Relaxed structures: Fm-3m ZrO2(110) on R-3c InBO3(10-11)

3 cells of ZrO2(110) on 2 of InBO3(10-11), with [001] along [1-210]; the film is strained by −1.0% and −4.8% in the plane and +1.8% along its normal. The learned potential PET-MAD placed the film on the substrate, for up to three pairs of terminations. DFT then relaxed up to 6 Å on each side of the interface, with the rest of the substrate held and the rest of the film rigid, and the same atoms of each slab alone.

The interface (18 B, 18 In, 120 O and 33 Zr atoms), relaxed in r2SCAN+rVV10:
189
Lattice="4.8395 0 0 0 10.667 0 0 0 51.84" pbc="T T F"
O 3.029 3.957 6.682
In 4.796 3.053 7.148
O 0.919 1.245 7.158
O 3.632 0.132 7.434
B 2.445 4.604 7.73
O 1.051 4.757 7.696
B 0.056 0.301 7.809
O 1.674 7.464 8.684
In 2.385 0.912 8.87
O 3.963 2.39 8.95
O 3.134 5.032 8.86
In 0.022 6.297 8.942
O 0.652 10.384 8.927
O 1.318 2.636 9.838
B 2.347 7.858 9.78
O 3.741 7.917 9.76
B 4.793 2.643 9.998
O 3.13 0.142 10.742
O 0.696 5.425 10.761
In 4.831 9.472 10.812
In 2.427 4.175 10.879
O 1.717 8.205 10.982
O 4.181 2.99 11.164
O 1.047 0.439 11.858
B 2.423 0.433 11.894
B 0.005 5.762 11.905
O 3.47 5.796 11.858
O 1.731 3.335 12.766
O 4.151 8.669 12.766
In 0 2.04 12.906
In 2.42 7.373 12.906
O 3.109 0.745 13.046
O 0.689 6.078 13.046
B 2.42 3.648 13.917
O 3.798 3.648 13.917
B 0 8.981 13.917
O 1.378 8.981 13.917
O 0.689 1.217 14.788
O 3.109 6.551 14.788
In 0 5.256 14.928
In 2.42 10.589 14.928
O 1.731 3.96 15.069
O 4.151 9.294 15.069
B 0 1.53 15.94
O 3.462 1.53 15.94
O 1.042 6.864 15.94
B 2.42 6.864 15.94
O 4.151 4.433 16.811
O 1.731 9.767 16.811
In 2.42 3.138 16.951
In 0 8.471 16.951
O 0.689 1.843 17.091
O 3.109 7.176 17.091
B 0 4.746 17.962
O 1.378 4.746 17.962
B 2.42 10.079 17.962
O 3.798 10.079 17.962
O 3.109 2.315 18.833
O 0.689 7.649 18.833
In 0 1.02 18.973
In 2.42 6.354 18.973
O 4.151 5.058 19.114
O 1.731 10.392 19.114
O 1.033 2.613 19.956
B 2.405 2.641 19.956
B 0.003 7.974 19.984
O 3.469 7.976 20.01
O 1.742 5.51 20.81
O 4.139 0.217 20.914
In 0.003 4.228 20.954
O 3.081 2.997 21.091
O 0.713 8.277 21.135
In 2.423 9.607 21.071
B 2.413 5.771 21.979
O 3.79 5.814 22.023
B 4.768 0.537 22.128
O 1.323 0.458 22.158
O 0.631 3.269 22.749
In 2.439 2.122 22.921
O 3.088 8.666 22.942
In 0.029 7.438 22.969
O 1.662 5.99 23.103
O 4.079 0.899 23.227
B 4.807 3.643 23.898
O 3.432 3.706 23.963
B 2.587 8.171 24.131
O 1.274 8.242 24.497
O 3.524 7.347 24.822
O 0.715 3.991 24.965
In 2.402 5.364 25.024
O 1.117 6.015 26.621
Zr 0.195 7.862 26.593
O 3.456 5.127 26.742
O 3.809 9.582 26.666
O 1.461 2.137 26.897
O 3.87 2.175 26.884
O 1.411 9.368 26.919
Zr 0.197 3.851 27.023
Zr 0.231 0.479 27.099
O 3.855 7.496 28.222
Zr 2.656 2.21 28.61
O 1.452 4.061 28.619
Zr 2.65 5.801 28.623
Zr 2.691 9.274 28.568
O 1.468 0.402 28.758
O 3.888 0.432 28.762
O 3.883 3.931 28.841
O 1.454 7.543 28.772
O 3.864 5.892 30.411
O 3.925 9.212 30.424
O 1.462 2.244 30.492
Zr 0.258 3.965 30.549
Zr 0.279 0.418 30.564
O 3.873 2.158 30.593
O 1.485 5.699 30.561
Zr 0.354 7.544 30.568
O 1.535 9.342 30.576
O 1.491 0.421 32.358
O 3.929 0.421 32.359
Zr 2.71 2.199 32.359
O 1.491 3.976 32.358
O 3.929 3.977 32.359
Zr 2.71 5.755 32.359
O 1.491 7.532 32.358
O 3.929 7.533 32.359
Zr 2.71 9.311 32.359
Zr 0.29 0.421 34.188
O 1.51 2.199 34.189
O 3.911 2.198 34.188
Zr 0.29 3.977 34.188
O 1.51 5.755 34.189
O 3.911 5.754 34.188
Zr 0.29 7.533 34.188
O 1.51 9.31 34.189
O 3.911 9.31 34.188
O 1.491 0.421 36.017
O 3.929 0.421 36.018
Zr 2.71 2.199 36.018
O 1.491 3.976 36.017
O 3.929 3.977 36.018
Zr 2.71 5.755 36.018
O 1.491 7.532 36.017
O 3.929 7.533 36.018
Zr 2.71 9.311 36.018
Zr 0.29 0.421 37.847
O 1.51 2.199 37.848
O 3.911 2.198 37.847
Zr 0.29 3.977 37.847
O 1.51 5.755 37.848
O 3.911 5.754 37.847
Zr 0.29 7.533 37.847
O 1.51 9.31 37.848
O 3.911 9.31 37.847
O 1.491 0.421 39.676
O 3.929 0.421 39.677
Zr 2.71 2.199 39.677
O 1.491 3.976 39.676
O 3.929 3.977 39.677
Zr 2.71 5.755 39.677
O 1.491 7.532 39.676
O 3.929 7.533 39.677
Zr 2.71 9.311 39.677
Zr 0.291 0.422 41.434
Zr 0.291 3.978 41.434
Zr 0.291 7.534 41.434
O 1.52 2.198 41.5
O 3.923 2.198 41.497
O 1.52 5.754 41.5
O 3.923 5.754 41.497
O 1.52 9.31 41.5
O 3.923 9.309 41.497
O 1.485 0.42 43.316
O 3.913 0.42 43.32
O 1.485 3.975 43.316
O 3.913 3.976 43.32
O 1.485 7.531 43.316
O 3.913 7.531 43.32
Zr 2.704 2.197 43.473
Zr 2.704 5.753 43.473
Zr 2.704 9.309 43.473
Zr 0.285 0.42 44.946
Zr 0.285 3.975 44.946
Zr 0.285 7.531 44.946
O 1.485 2.198 45.189
O 3.941 2.197 45.196
O 1.485 5.753 45.189
O 3.941 5.753 45.196
O 1.485 9.309 45.189
O 3.941 9.308 45.196

The strained slab of Fm-3m ZrO2(110) alone (66 O and 33 Zr atoms), relaxed in r2SCAN+rVV10:
99
Lattice="4.8395 0 0 0 10.667 0 0 0 33.6" pbc="T T F"
O 4.41 5.761 7.279
O 1.629 2.207 7.828
O 1.628 9.314 7.828
O 4.108 2.244 7.936
O 4.107 9.282 7.936
Zr 0.486 0.428 8.141
Zr 0.433 4.077 8.068
O 1.803 5.763 8.15
Zr 0.434 7.448 8.069
Zr 2.858 2.235 9.511
Zr 2.858 9.289 9.512
O 4.009 4.181 9.662
O 4.009 7.343 9.662
O 1.671 0.428 9.784
O 4.088 0.429 9.756
O 1.554 3.864 9.884
O 1.554 7.66 9.886
Zr 2.635 5.762 9.973
O 3.763 2.282 11.537
O 3.763 9.243 11.537
O 1.424 5.762 11.636
Zr 0.28 0.429 11.688
Zr 0.26 3.916 11.686
O 3.858 5.763 11.728
Zr 0.26 7.608 11.686
O 1.359 2.16 11.774
O 1.359 9.364 11.774
O 1.469 0.428 13.485
O 3.908 0.429 13.486
Zr 2.688 2.207 13.486
O 1.469 3.984 13.485
O 3.908 3.985 13.486
Zr 2.688 5.763 13.486
O 1.469 7.54 13.485
O 3.908 7.541 13.486
Zr 2.688 9.318 13.486
Zr 0.268 0.429 15.315
O 1.488 2.207 15.316
O 3.889 2.206 15.315
Zr 0.268 3.985 15.315
O 1.488 5.763 15.316
O 3.889 5.762 15.315
Zr 0.268 7.541 15.315
O 1.488 9.318 15.316
O 3.889 9.318 15.315
O 1.469 0.428 17.144
O 3.908 0.429 17.145
Zr 2.688 2.207 17.145
O 1.469 3.984 17.144
O 3.908 3.985 17.145
Zr 2.688 5.763 17.145
O 1.469 7.54 17.144
O 3.908 7.541 17.145
Zr 2.688 9.318 17.145
Zr 0.268 0.429 18.974
O 1.488 2.207 18.975
O 3.889 2.206 18.974
Zr 0.268 3.985 18.974
O 1.488 5.763 18.975
O 3.889 5.762 18.974
Zr 0.268 7.541 18.974
O 1.488 9.318 18.975
O 3.889 9.318 18.974
O 1.469 0.428 20.803
O 3.908 0.429 20.804
Zr 2.688 2.207 20.804
O 1.469 3.984 20.803
O 3.908 3.985 20.804
Zr 2.688 5.763 20.804
O 1.469 7.54 20.803
O 3.908 7.541 20.804
Zr 2.688 9.318 20.804
Zr 0.27 0.43 22.561
O 1.498 2.206 22.627
O 3.901 2.206 22.623
Zr 0.27 3.986 22.561
O 1.498 5.762 22.627
O 3.901 5.761 22.623
Zr 0.27 7.541 22.561
O 1.498 9.317 22.627
O 3.901 9.317 22.623
O 1.463 0.427 24.443
O 3.891 0.428 24.447
O 1.463 3.983 24.443
O 3.891 3.984 24.447
O 1.463 7.539 24.443
O 3.891 7.539 24.447
Zr 2.682 2.205 24.6
Zr 2.682 5.761 24.6
Zr 2.682 9.316 24.6
Zr 0.263 0.428 26.072
Zr 0.263 3.983 26.072
Zr 0.263 7.539 26.072
O 1.463 2.205 26.316
O 3.92 2.205 26.323
O 1.463 5.761 26.316
O 3.92 5.76 26.323
O 1.463 9.317 26.316
O 3.92 9.316 26.323
